Relaxed crystal structures

AgFeSe2 (P-4m2), relaxed in r2SCAN+rVV10:
{"group": "P-4m2", "cell": {"a": 3.961, "c": 6.02}, "sites": [["Fe", "1a", 0, 0, 0], ["Ag", "1c", 0.5, 0.5, 0.5], ["Se", "2g", 0, 0.5, 0.2181]]}

LaFeN2 (I-42d), relaxed in r2SCAN+rVV10:
{"group": "I-42d", "cell": {"a": 5.621, "c": 7.134}, "sites": [["La", "4a", 0, 0, 0], ["Fe", "4b", 0, 0, 0.5], ["N", "8d", 0.3256, 0.25, 0.125]]}

FeInSe2 (C2/m), relaxed in r2SCAN+rVV10:
{"group": "C2/m", "cell": {"a": 11.472, "b": 5.624, "c": 7.898, "beta": 131.5}, "sites": [["In", "4i", 0.1582, 0, 0.7039], ["Fe", "4g", 0, 0.2422, 0], ["Se", "4i", 0.2181, 0, 0.0993], ["Se", "4i", 0.3776, 0, 0.6759]]}

TlFeSe2 (Fdd2), relaxed in r2SCAN+rVV10:
{"group": "Fdd2", "cell": {"a": 9.427, "b": 10.39, "c": 8.988}, "sites": [["Tl", "8a", 0, 0, 0], ["Fe", "8a", 0, 0, 0.4518], ["Se", "16b", 0.0437, 0.2012, 0.5646]]}

CaFeO2 (P-4m2), relaxed in r2SCAN+rVV10:
{"group": "P-4m2", "cell": {"a": 3.88, "c": 3.23}, "sites": [["Ca", "1a", 0, 0, 0], ["Fe", "1c", 0.5, 0.5, 0.5], ["O", "2g", 0, 0.5, 0.4449]]}
